Relaxed structures: Ima2 Ca2Al2O5(010) on Pnnm FeAs2(010)

1 cell of Ca2Al2O5(010) on 5 of FeAs2(010), with [001] along [100]; the film is strained by +0.5% and −0.4% in the plane and +0.2% along its normal. The learned potential PET-MAD placed the film on the substrate, for up to three pairs of terminations. DFT then relaxed up to 6 Å on each side of the interface, with the rest of the substrate held and the rest of the film rigid, and the same atoms of each slab alone.

The interface (28 Al, 80 As, 28 Ca, 40 Fe and 70 O atoms), relaxed in r2SCAN+rVV10:
246
Lattice="0 5.2411 0 -14.3178 0 0 0 0 56" pbc="T T F"
As -14.315 4.291 6.986
As -11.451 4.291 6.986
As -8.588 4.291 6.986
As -5.724 4.291 6.986
As -2.861 4.291 6.986
Fe -12.887 2.688 7.944
Fe -10.023 2.688 7.944
Fe -7.16 2.688 7.944
Fe -4.296 2.688 7.944
Fe -1.433 2.688 7.944
As -14.313 0.962 8.629
As -11.449 0.962 8.629
As -8.586 0.962 8.629
As -5.722 0.962 8.629
As -2.859 0.962 8.629
As -12.884 3.563 10.016
As -10.021 3.563 10.016
As -7.157 3.563 10.016
As -4.294 3.563 10.016
As -1.43 3.563 10.016
Fe -14.315 0.005 10.805
Fe -11.451 0.005 10.805
Fe -8.588 0.005 10.805
Fe -5.724 0.005 10.805
Fe -2.861 0.005 10.805
As -12.884 1.667 11.622
As -10.02 1.667 11.622
As -7.157 1.667 11.622
As -4.293 1.667 11.622
As -1.43 1.667 11.622
As -11.454 4.306 12.942
As -8.591 4.306 12.942
As -5.727 4.306 12.942
As -2.864 4.306 12.942
As 0 4.306 12.942
Fe -12.886 2.621 13.76
Fe -10.022 2.621 13.76
Fe -7.159 2.621 13.76
Fe -4.295 2.621 13.76
Fe -1.432 2.621 13.76
As -11.454 0.936 14.578
As -8.591 0.936 14.578
As -5.727 0.936 14.578
As -2.864 0.936 14.578
As 0 0.936 14.578
As -12.886 3.556 15.918
As -10.022 3.556 15.918
As -7.159 3.556 15.918
As -4.295 3.556 15.918
As -1.432 3.556 15.918
Fe -11.454 0 16.736
Fe -8.591 0 16.736
Fe -5.727 0 16.736
Fe -2.864 0 16.736
Fe 0 0 16.736
As -12.886 1.685 17.554
As -10.022 1.685 17.554
As -7.159 1.685 17.554
As -4.295 1.685 17.554
As -1.432 1.685 17.554
As -11.454 4.306 18.894
As -8.591 4.306 18.894
As -5.727 4.306 18.894
As -2.864 4.306 18.894
As 0 4.306 18.894
Fe -12.886 2.621 19.712
Fe -10.022 2.621 19.712
Fe -7.159 2.621 19.712
Fe -4.295 2.621 19.712
Fe -1.432 2.621 19.712
As -11.454 0.936 20.53
As -8.591 0.936 20.53
As -5.727 0.936 20.53
As -2.864 0.936 20.53
As 0 0.936 20.53
As -12.886 3.556 21.87
As -10.022 3.556 21.87
As -7.159 3.556 21.87
As -4.295 3.556 21.87
As -1.432 3.556 21.87
Fe -11.454 0 22.688
Fe -8.591 0 22.688
Fe -5.727 0 22.688
Fe -2.864 0 22.688
Fe 0 0 22.688
As -12.886 1.685 23.506
As -10.022 1.685 23.506
As -7.159 1.685 23.506
As -4.295 1.685 23.506
As -1.432 1.685 23.506
As -14.315 4.304 24.844
As -8.6 4.302 24.847
As -5.737 4.298 24.828
As -2.863 4.297 24.825
As -11.46 4.301 24.863
Fe -4.301 2.637 25.637
Fe -12.892 2.618 25.672
Fe -10.028 2.616 25.677
Fe -7.165 2.623 25.653
Fe -1.436 2.626 25.651
As -5.733 0.955 26.432
As -2.872 0.956 26.425
As -11.466 0.924 26.517
As -8.603 0.924 26.489
As -0.001 0.925 26.485
As -12.919 3.543 27.845
As -10.021 3.563 27.835
As -7.153 3.578 27.802
As -4.309 3.606 27.795
As -1.459 3.594 27.797
Fe -5.72 0.108 28.517
Fe -2.901 0.111 28.508
Fe -8.533 0.012 28.631
Fe -0.07 0.024 28.627
Fe -11.469 5.211 28.671
As -12.96 1.683 29.423
As -10.016 1.682 29.386
As -7.18 1.732 29.399
As -1.448 1.742 29.375
As -4.311 1.779 29.438
O -8.079 4.582 30.598
O -0.355 4.687 30.649
O -11.393 4.244 30.733
Al -11.233 0.574 31.429
O -5.902 0.476 31.713
O -2.694 0.461 31.697
Ca -6.317 3.312 31.703
Ca -2.219 3.32 31.708
Al -0.904 0.546 31.94
Ca -9.521 3.339 31.876
Ca -13.223 3.351 31.893
Al -7.787 0.526 31.973
O -9.691 0.763 32.215
Al -4.3 0.291 32.323
O -12.563 1.063 32.382
O -4.268 3.756 32.607
O -0.811 1.996 33.019
O -7.624 1.983 33.119
O -7.703 4.538 33.286
O -0.778 4.588 33.262
O -4.254 1.173 33.868
Al -4.253 2.936 34.17
O -9.881 3.326 34.202
O -12.987 3.37 34.257
Ca -13.405 0.618 34.39
Ca -9.401 0.577 34.449
Al -7.858 3.226 34.535
Al -0.621 3.259 34.536
Ca -6.301 0.568 34.692
Ca -2.212 0.579 34.711
O -2.668 3.284 34.832
Al -11.426 2.989 34.939
O -5.797 3.305 34.891
O -11.412 1.25 35.319
O -7.997 1.902 35.849
O -0.518 1.905 35.828
O -7.998 4.519 35.935
O -0.533 4.53 35.938
O -11.413 3.84 36.506
Al -11.415 0.358 36.842
O -5.818 0.693 36.944
O -2.69 0.686 36.947
Ca -6.301 3.206 37.115
Ca -2.209 3.197 37.114
Al -7.835 0.616 37.245
Al -0.678 0.616 37.246
Ca -13.46 3.206 37.376
Ca -9.368 3.196 37.376
O -12.978 0.693 37.545
O -9.85 0.689 37.543
Al -4.255 0.358 37.649
O -4.254 3.84 37.985
O -7.687 1.922 38.607
O -0.826 1.922 38.607
O -7.689 4.543 38.583
O -0.827 4.543 38.583
O -4.254 1.22 39.207
Al -4.256 2.978 39.542
O -12.977 3.313 39.644
O -9.849 3.307 39.648
Ca -13.46 0.586 39.816
Ca -9.368 0.577 39.815
Al -7.836 3.236 39.946
Al -0.677 3.236 39.945
Ca -6.301 0.586 40.076
Ca -2.209 0.575 40.076
O -5.819 3.313 40.246
O -2.692 3.309 40.243
Al -11.414 2.979 40.35
O -11.413 1.22 40.685
O -7.986 1.922 41.283
O -0.53 1.923 41.283
O -7.984 4.543 41.307
O -0.528 4.542 41.307
O -11.413 3.84 41.907
Al -11.415 0.358 42.242
O -5.818 0.693 42.345
O -2.69 0.686 42.348
Ca -6.301 3.206 42.516
Ca -2.209 3.197 42.515
Al -7.835 0.616 42.645
Al -0.678 0.616 42.646
Ca -13.46 3.206 42.776
Ca -9.368 3.196 42.776
O -12.978 0.693 42.946
O -9.85 0.689 42.944
Al -4.255 0.358 43.05
O -4.254 3.84 43.386
O -7.681 4.522 43.935
O -0.83 4.521 43.935
O -7.684 1.901 44.049
O -0.828 1.901 44.046
O -4.256 1.231 44.616
Al -4.256 2.996 44.964
O -12.957 3.285 45.019
O -9.867 3.281 45.024
Ca -13.415 0.607 45.174
Ca -9.416 0.607 45.172
Al -7.827 3.245 45.337
Al -0.683 3.243 45.336
Ca -6.304 0.598 45.517
Ca -2.204 0.597 45.512
O -5.825 3.345 45.667
O -2.687 3.343 45.667
Al -11.414 3.003 45.775
O -11.416 1.248 46.118
O -8.073 4.582 46.526
O -0.441 4.58 46.525
O -7.982 1.946 46.829
O -0.527 1.946 46.818
O -11.415 3.902 47.347
Al -11.419 0.435 47.706
O -5.769 0.843 47.827
O -2.7 0.83 47.842
Al -8.049 0.416 47.936
Al -0.48 0.412 47.938
Ca -6.204 3.174 48.014
Ca -2.299 3.169 48.009
Ca -13.433 3.169 48.225
Ca -9.395 3.174 48.228
Al -4.241 0.232 48.327
O -12.999 0.82 48.366
O -9.839 0.823 48.365
O -4.25 3.836 48.752
O -7.78 4.365 49.095
O -0.726 4.352 49.096

The strained slab of Ima2 Ca2Al2O5(010) alone (28 Al, 28 Ca and 70 O atoms), relaxed in r2SCAN+rVV10:
126
Lattice="0 5.2411 0 -14.3178 0 0 0 0 32" pbc="T T F"
O -7.839 4.229 6.849
O -0.596 4.454 6.872
O -11.335 3.877 7.161
O -2.778 0.839 7.527
Al -11.199 0.257 7.584
O -5.9 0.788 7.587
Ca -2.241 3.171 7.631
Ca -6.267 3.115 7.765
Ca -9.419 3.124 7.934
Ca -13.289 3.205 7.907
Al -7.701 0.353 7.972
Al -1.073 0.426 8.011
O -9.599 0.788 7.96
Al -4.324 0.418 8.236
O -12.551 1.018 8.255
O -4.232 3.89 8.59
O -0.793 1.952 8.976
O -7.669 1.937 9.207
O -7.619 4.571 9.423
O -0.992 4.61 9.423
O -4.276 1.242 9.816
Al -4.25 2.999 10.166
O -13.026 3.381 10.281
O -9.886 3.353 10.257
Ca -13.438 0.64 10.351
Ca -9.36 0.604 10.449
Al -7.847 3.238 10.608
Al -0.676 3.289 10.62
Ca -6.279 0.611 10.768
Ca -2.28 0.645 10.81
O -2.696 3.231 10.915
O -5.777 3.315 10.936
Al -11.446 3.013 10.981
O -11.428 1.252 11.34
O -8.001 1.917 11.915
O -0.53 1.907 11.862
O -8.007 4.532 12.007
O -0.551 4.536 12.017
O -11.428 3.855 12.565
Al -11.43 0.372 12.901
O -5.832 0.707 13.003
O -2.704 0.701 13.007
Ca -6.316 3.22 13.174
Ca -2.224 3.212 13.173
Al -7.85 0.63 13.304
Al -0.692 0.63 13.305
Ca -13.475 3.22 13.435
Ca -9.382 3.21 13.435
O -12.992 0.707 13.604
O -9.865 0.703 13.602
Al -4.27 0.372 13.708
O -4.269 3.855 14.044
O -7.703 4.558 14.642
O -0.841 4.557 14.642
O -7.701 1.936 14.666
O -0.84 1.936 14.666
O -4.269 1.234 15.266
Al -4.271 2.993 15.601
O -12.991 3.328 15.703
O -9.863 3.321 15.707
Ca -13.475 0.6 15.875
Ca -9.383 0.591 15.874
Al -7.851 3.251 16.005
Al -0.691 3.251 16.004
Ca -6.316 0.6 16.135
Ca -2.223 0.59 16.135
O -5.833 3.328 16.305
O -2.706 3.324 16.302
Al -11.429 2.993 16.409
O -11.428 1.234 16.744
O -8 1.937 17.342
O -0.544 1.937 17.342
O -7.999 4.557 17.366
O -0.542 4.557 17.366
O -11.428 3.855 17.966
Al -11.43 0.372 18.302
O -5.832 0.707 18.404
O -2.704 0.701 18.407
Ca -6.316 3.22 18.575
Ca -2.224 3.212 18.574
Al -7.85 0.63 18.704
Al -0.692 0.63 18.705
Ca -13.475 3.22 18.835
Ca -9.382 3.21 18.835
O -12.992 0.707 19.005
O -9.865 0.703 19.003
Al -4.27 0.372 19.109
O -4.269 3.855 19.445
O -7.696 4.537 19.994
O -0.844 4.535 19.994
O -7.699 1.915 20.108
O -0.842 1.915 20.105
O -4.271 1.245 20.675
Al -4.27 3.01 21.023
O -12.972 3.3 21.078
O -9.881 3.295 21.083
Ca -13.429 0.621 21.233
Ca -9.431 0.621 21.23
Al -7.841 3.259 21.396
Al -0.698 3.257 21.395
Ca -6.318 0.613 21.576
Ca -2.219 0.611 21.571
O -5.84 3.359 21.726
O -2.701 3.357 21.726
Al -11.428 3.017 21.834
O -11.431 1.263 22.177
O -8.087 4.596 22.585
O -0.456 4.594 22.584
O -7.996 1.96 22.888
O -0.541 1.96 22.877
O -11.43 3.917 23.406
Al -11.434 0.449 23.765
O -2.714 0.844 23.901
O -5.783 0.857 23.886
Al -8.064 0.43 23.995
Al -0.494 0.427 23.997
Ca -6.218 3.188 24.073
Ca -2.313 3.183 24.068
Ca -13.447 3.183 24.284
Ca -9.409 3.188 24.287
Al -4.255 0.246 24.386
O -13.014 0.835 24.425
O -9.853 0.837 24.424
O -4.264 3.851 24.811
O -7.794 4.379 25.154
O -0.741 4.366 25.155
